Relaxed structures: Ni(001) on LaAlO3(10−14) (rhombohedral perovskite structure)

The metal film is strained to fit the substrate, and the learned potential PET-MAD placed it. DFT then relaxed the substrate's upper half and the film's two nearest planes, with the rest of the film rigid.

The interface (24 Al, 24 La, 80 Ni and 72 O atoms), relaxed in r2SCAN+rVV10:
200
Lattice="-3.0925 4.3695 0 -18.5217 -13.1086 0 0 0 27.93" pbc="T T F"
O -19.473 -11.727 5.5
O -17.54 -7.912 5.5
O -13.299 -7.357 5.5
O -11.366 -3.542 5.5
O -7.125 -2.988 5.5
O -5.192 0.827 5.5
La -18.528 -9.826 6.442
La -15.433 -7.653 6.442
La -12.354 -5.456 6.442
La -9.259 -3.283 6.442
La -6.18 -1.087 6.442
La -3.085 1.086 6.442
O -13.912 -9.794 6.476
O -20.042 -7.679 6.476
O -7.738 -5.425 6.476
O -13.868 -3.309 6.476
O -1.564 -1.055 6.476
O -7.694 1.06 6.476
Al -18.639 -12.923 6.59
Al -12.465 -8.553 6.59
Al -18.391 -6.727 6.59
Al -6.291 -4.184 6.59
Al -12.217 -2.357 6.59
Al -6.043 2.012 6.59
O -16.293 -9.774 7.612
O -14.641 -5.561 7.612
O -10.119 -5.405 7.612
O -8.467 -1.191 7.612
O -3.945 -1.035 7.612
O -2.293 3.178 7.612
O -19.16 -12.089 8.087
O -12.986 -7.72 8.087
O -17.778 -7.495 8.087
O -6.812 -3.35 8.087
O -11.604 -3.126 8.087
O -5.43 1.244 8.087
Al -20.057 -10.909 9.183
La -13.877 -9.821 9.212
O -18.573 -9.735 9.175
Al -16.963 -8.734 9.183
O -15.363 -7.725 9.175
La -20.056 -7.638 9.212
Al -13.883 -6.54 9.183
La -7.704 -5.452 9.212
O -12.399 -5.365 9.175
Al -10.79 -4.365 9.183
O -9.189 -3.355 9.175
La -13.882 -3.268 9.212
Al -7.709 -2.17 9.183
La -1.53 -1.082 9.212
O -6.226 -0.996 9.175
Al -4.616 0.005 9.183
O -3.015 1.014 9.175
La -7.708 1.101 9.212
O -16.232 -9.94 10.459
O -10.058 -5.57 10.459
O -14.777 -5.448 10.459
O -3.884 -1.201 10.459
O -8.604 -1.079 10.459
O -2.43 3.291 10.459
O -19.232 -11.88 10.608
O -17.605 -7.633 10.608
O -13.058 -7.511 10.608
O -11.431 -3.263 10.608
O -6.884 -3.141 10.608
O -5.257 1.106 10.608
La -18.501 -9.812 11.844
La -15.419 -7.624 11.843
La -12.33 -5.444 11.836
La -6.15 -1.078 11.837
La -3.06 1.1 11.839
Al -15.415 -10.896 11.882
O -13.93 -9.72 11.863
Al -21.587 -8.731 11.881
Al -12.332 -8.722 11.874
O -19.983 -7.718 11.89
Al -9.228 -6.519 11.879
O -7.763 -5.347 11.854
O -13.804 -3.344 11.882
La -9.239 -3.262 11.86
O -1.586 -0.984 11.865
Al -9.254 0.001 11.879
O -7.635 1.009 11.879
Al -6.149 2.2 11.873
O -16.299 -9.69 12.983
O -14.638 -5.557 13.035
O -10.119 -5.373 13.044
O -3.938 -1.031 13.034
O -2.27 3.115 12.986
O -8.469 -1.211 13.053
O -19.149 -12.097 13.436
O -12.989 -7.697 13.424
O -17.76 -7.463 13.437
O -6.811 -3.362 13.434
O -11.567 -3.075 13.444
O -5.397 1.245 13.419
Al -20.111 -10.832 14.445
Al -16.884 -8.792 14.447
O -12.372 -5.366 14.403
O -6.176 -1.029 14.407
O -18.524 -9.764 14.474
O -15.377 -7.613 14.519
Al -13.931 -6.421 14.46
Al -10.743 -4.424 14.462
O -9.19 -3.319 14.492
La -13.843 -3.244 14.544
Al -7.734 -2.091 14.464
Al -4.546 -0.089 14.457
O -3.024 1.014 14.506
La -7.69 1.091 14.546
La -13.844 -9.785 14.606
La -20.03 -7.631 14.629
La -1.532 -1.07 14.6
La -7.688 -5.421 14.706
O -16.027 -9.985 15.494
O -2.467 3.449 15.499
O -10.063 -5.557 15.729
O -14.642 -5.215 15.682
O -3.875 -1.306 15.681
O -8.461 -0.978 15.724
Ni -12.4 -8.683 17.228
Ni -13.284 -5.452 17.228
Ni -5.243 -1.051 17.217
Ni -6.123 2.172 17.228
Ni -15.74 -9.838 17.328
Ni -11.082 -6.528 17.286
Ni -9.847 -4.318 17.257
Ni -8.683 -2.199 17.26
Ni -7.451 0.013 17.291
Ni -2.789 3.325 17.33
Ni -19.115 -10.948 17.382
Ni -17.932 -8.674 17.384
Ni -14.526 -7.65 17.36
Ni -16.695 -6.575 17.448
Ni -6.521 -3.261 17.384
Ni -12.003 -3.248 17.387
Ni -1.834 0.062 17.449
Ni -4.001 1.141 17.366
Ni -16.979 -11.995 17.513
Ni -7.716 -5.441 17.523
Ni -14.038 -9.251 19.042
Ni -12.799 -7.077 18.984
Ni -14.967 -5.971 19.02
Ni -11.612 -4.909 19.012
Ni -13.742 -3.798 19.006
Ni -4.785 -2.711 19.003
Ni -6.916 -1.605 19.011
Ni -3.561 -0.541 19.019
Ni -5.73 0.563 18.984
Ni -4.489 2.74 19.045
Ni -18.687 -12.541 19.075
Ni -17.443 -10.326 19.065
Ni -19.605 -9.295 19.064
Ni -16.195 -8.196 19.057
Ni -18.362 -7.081 19.075
Ni -9.435 -5.981 19.055
Ni -8.189 -3.758 19.051
Ni -10.337 -2.756 19.052
Ni -9.093 -0.53 19.055
Ni -2.331 1.684 19.059
Ni -16.978 -11.995 20.784
Ni -19.141 -10.903 20.784
Ni -15.744 -9.81 20.784
Ni -17.907 -8.718 20.784
Ni -12.348 -8.718 20.784
Ni -14.511 -7.626 20.784
Ni -16.674 -6.533 20.784
Ni -11.114 -6.533 20.784
Ni -13.277 -5.441 20.784
Ni -7.717 -5.441 20.784
Ni -9.88 -4.348 20.784
Ni -12.043 -3.256 20.784
Ni -6.483 -3.256 20.784
Ni -8.647 -2.164 20.784
Ni -3.087 -2.164 20.784
Ni -5.25 -1.071 20.784
Ni -7.413 0.021 20.784
Ni -1.853 0.021 20.784
Ni -4.016 1.113 20.784
Ni -2.783 3.298 20.784
Ni -18.676 -12.541 22.517
Ni -17.443 -10.357 22.517
Ni -19.606 -9.264 22.517
Ni -14.046 -9.264 22.517
Ni -16.209 -8.172 22.517
Ni -18.372 -7.079 22.517
Ni -12.812 -7.079 22.517
Ni -14.975 -5.987 22.517
Ni -9.416 -5.987 22.517
Ni -11.579 -4.895 22.517
Ni -13.742 -3.802 22.517
Ni -8.182 -3.802 22.517
Ni -10.345 -2.71 22.517
Ni -4.785 -2.71 22.517
Ni -6.948 -1.617 22.517
Ni -9.111 -0.525 22.517
Ni -3.551 -0.525 22.517
Ni -5.715 0.567 22.517
Ni -2.318 1.66 22.517
Ni -4.481 2.752 22.517

The substrate's slab alone (24 Al, 24 La and 72 O atoms), relaxed in r2SCAN+rVV10:
120
Lattice="-3.0925 4.3695 0 -18.5217 -13.1086 0 0 0 27.93" pbc="T T F"
O -19.473 -11.727 5.5
O -17.54 -7.912 5.5
O -13.299 -7.357 5.5
O -11.366 -3.542 5.5
O -7.125 -2.988 5.5
O -5.192 0.827 5.5
La -18.528 -9.826 6.442
La -15.433 -7.653 6.442
La -12.354 -5.456 6.442
La -9.259 -3.283 6.442
La -6.18 -1.087 6.442
La -3.085 1.086 6.442
O -13.912 -9.794 6.476
O -20.042 -7.679 6.476
O -7.738 -5.425 6.476
O -13.868 -3.309 6.476
O -1.564 -1.055 6.476
O -7.694 1.06 6.476
Al -18.639 -12.923 6.59
Al -12.465 -8.553 6.59
Al -18.391 -6.727 6.59
Al -6.291 -4.184 6.59
Al -12.217 -2.357 6.59
Al -6.043 2.012 6.59
O -16.293 -9.774 7.612
O -14.641 -5.561 7.612
O -10.119 -5.405 7.612
O -8.467 -1.191 7.612
O -3.945 -1.035 7.612
O -2.293 3.178 7.612
O -19.16 -12.089 8.087
O -12.986 -7.72 8.087
O -17.778 -7.495 8.087
O -6.812 -3.35 8.087
O -11.604 -3.126 8.087
O -5.43 1.244 8.087
Al -20.057 -10.909 9.183
La -13.877 -9.821 9.212
O -18.573 -9.735 9.175
Al -16.963 -8.734 9.183
O -15.363 -7.725 9.175
La -20.056 -7.638 9.212
Al -13.883 -6.54 9.183
La -7.704 -5.452 9.212
O -12.399 -5.365 9.175
Al -10.79 -4.365 9.183
O -9.189 -3.355 9.175
La -13.882 -3.268 9.212
Al -7.709 -2.17 9.183
La -1.53 -1.082 9.212
O -6.226 -0.996 9.175
Al -4.616 0.005 9.183
O -3.015 1.014 9.175
La -7.708 1.101 9.212
O -16.232 -9.94 10.459
O -10.058 -5.57 10.459
O -14.777 -5.448 10.459
O -3.884 -1.201 10.459
O -8.604 -1.079 10.459
O -2.43 3.291 10.459
O -19.232 -11.88 10.608
O -17.605 -7.633 10.608
O -13.058 -7.511 10.608
O -11.431 -3.263 10.608
O -6.884 -3.141 10.608
O -5.257 1.106 10.608
Al -18.501 -13.087 11.883
La -18.502 -9.814 11.854
O -13.928 -9.727 11.891
Al -12.327 -8.717 11.883
O -19.984 -7.716 11.891
La -15.413 -7.632 11.854
Al -18.5 -6.542 11.883
La -12.328 -5.445 11.854
O -7.754 -5.357 11.891
Al -6.154 -4.348 11.883
O -13.81 -3.347 11.891
La -9.239 -3.262 11.854
Al -12.326 -2.173 11.883
La -6.154 -1.075 11.854
O -1.58 -0.988 11.891
O -7.636 1.023 11.891
La -3.066 1.108 11.854
Al -6.152 2.197 11.883
O -16.305 -9.731 12.978
O -14.605 -5.587 12.978
O -10.131 -5.362 12.978
O -8.431 -1.217 12.978
O -3.957 -0.992 12.978
O -2.257 3.152 12.978
O -19.172 -12.048 13.454
O -12.998 -7.678 13.454
O -17.743 -7.521 13.454
O -6.824 -3.309 13.454
O -11.569 -3.151 13.454
O -5.395 1.218 13.454
Al -20.167 -10.726 14.474
Al -16.827 -8.899 14.474
Al -13.993 -6.356 14.474
Al -10.653 -4.53 14.474
Al -7.82 -1.987 14.474
Al -4.479 -0.16 14.474
O -18.516 -9.774 14.587
La -13.859 -9.8 14.624
O -15.38 -7.658 14.588
La -20.03 -7.628 14.623
O -12.342 -5.404 14.587
La -7.685 -5.431 14.624
La -13.856 -3.258 14.623
O -9.206 -3.288 14.588
La -1.511 -1.061 14.624
O -6.168 -1.034 14.587
La -7.682 1.111 14.623
O -3.032 1.081 14.588
O -15.993 -10.095 15.565
O -21.017 -9.542 15.565
O -9.819 -5.725 15.565
O -14.844 -5.172 15.565
O -3.645 -1.356 15.565
O -8.67 -0.803 15.565

The strained film alone (80 Ni atoms), relaxed in r2SCAN+rVV10:
80
Lattice="-3.0925 4.3695 0 -18.5217 -13.1086 0 0 0 27.93" pbc="T T F"
Ni -16.772 -11.676 17.911
Ni -18.935 -10.583 17.911
Ni -15.538 -9.491 17.911
Ni -17.702 -8.398 17.911
Ni -12.142 -8.398 17.911
Ni -14.305 -7.306 17.911
Ni -16.468 -6.214 17.911
Ni -10.908 -6.214 17.911
Ni -13.071 -5.121 17.911
Ni -7.511 -5.121 17.911
Ni -9.674 -4.029 17.911
Ni -11.838 -2.937 17.911
Ni -6.278 -2.936 17.911
Ni -8.441 -1.844 17.911
Ni -2.881 -1.844 17.911
Ni -5.044 -0.752 17.911
Ni -7.207 0.341 17.911
Ni -1.647 0.341 17.911
Ni -3.81 1.433 17.911
Ni -2.577 3.618 17.911
Ni -18.471 -12.222 19.573
Ni -17.237 -10.037 19.573
Ni -19.4 -8.945 19.573
Ni -13.84 -8.945 19.573
Ni -16.003 -7.852 19.573
Ni -18.166 -6.76 19.573
Ni -12.607 -6.76 19.573
Ni -14.77 -5.668 19.573
Ni -9.21 -5.668 19.573
Ni -11.373 -4.575 19.573
Ni -13.536 -3.483 19.573
Ni -7.976 -3.483 19.573
Ni -10.139 -2.391 19.573
Ni -4.579 -2.39 19.573
Ni -6.742 -1.298 19.573
Ni -8.906 -0.206 19.573
Ni -3.346 -0.206 19.573
Ni -5.509 0.887 19.573
Ni -2.112 1.979 19.573
Ni -4.275 3.071 19.573
Ni -16.773 -11.677 21.329
Ni -18.936 -10.584 21.329
Ni -15.54 -9.492 21.329
Ni -17.703 -8.4 21.329
Ni -12.143 -8.4 21.329
Ni -14.306 -7.307 21.329
Ni -16.469 -6.215 21.329
Ni -10.909 -6.215 21.329
Ni -13.072 -5.123 21.329
Ni -7.512 -5.123 21.329
Ni -9.676 -4.03 21.329
Ni -11.839 -2.938 21.329
Ni -6.279 -2.938 21.329
Ni -8.442 -1.845 21.329
Ni -2.882 -1.845 21.329
Ni -5.045 -0.753 21.329
Ni -7.208 0.339 21.329
Ni -1.648 0.339 21.329
Ni -3.812 1.432 21.329
Ni -2.578 3.617 21.329
Ni -18.472 -12.223 23.063
Ni -17.238 -10.038 23.063
Ni -19.401 -8.946 23.063
Ni -13.841 -8.946 23.063
Ni -16.004 -7.853 23.063
Ni -18.168 -6.761 23.063
Ni -12.608 -6.761 23.063
Ni -14.771 -5.669 23.063
Ni -9.211 -5.669 23.063
Ni -11.374 -4.576 23.063
Ni -13.537 -3.484 23.063
Ni -7.977 -3.484 23.063
Ni -10.14 -2.392 23.063
Ni -4.58 -2.392 23.063
Ni -6.744 -1.299 23.063
Ni -8.907 -0.207 23.063
Ni -3.347 -0.207 23.063
Ni -5.51 0.886 23.063
Ni -2.113 1.978 23.063
Ni -4.276 3.07 23.063
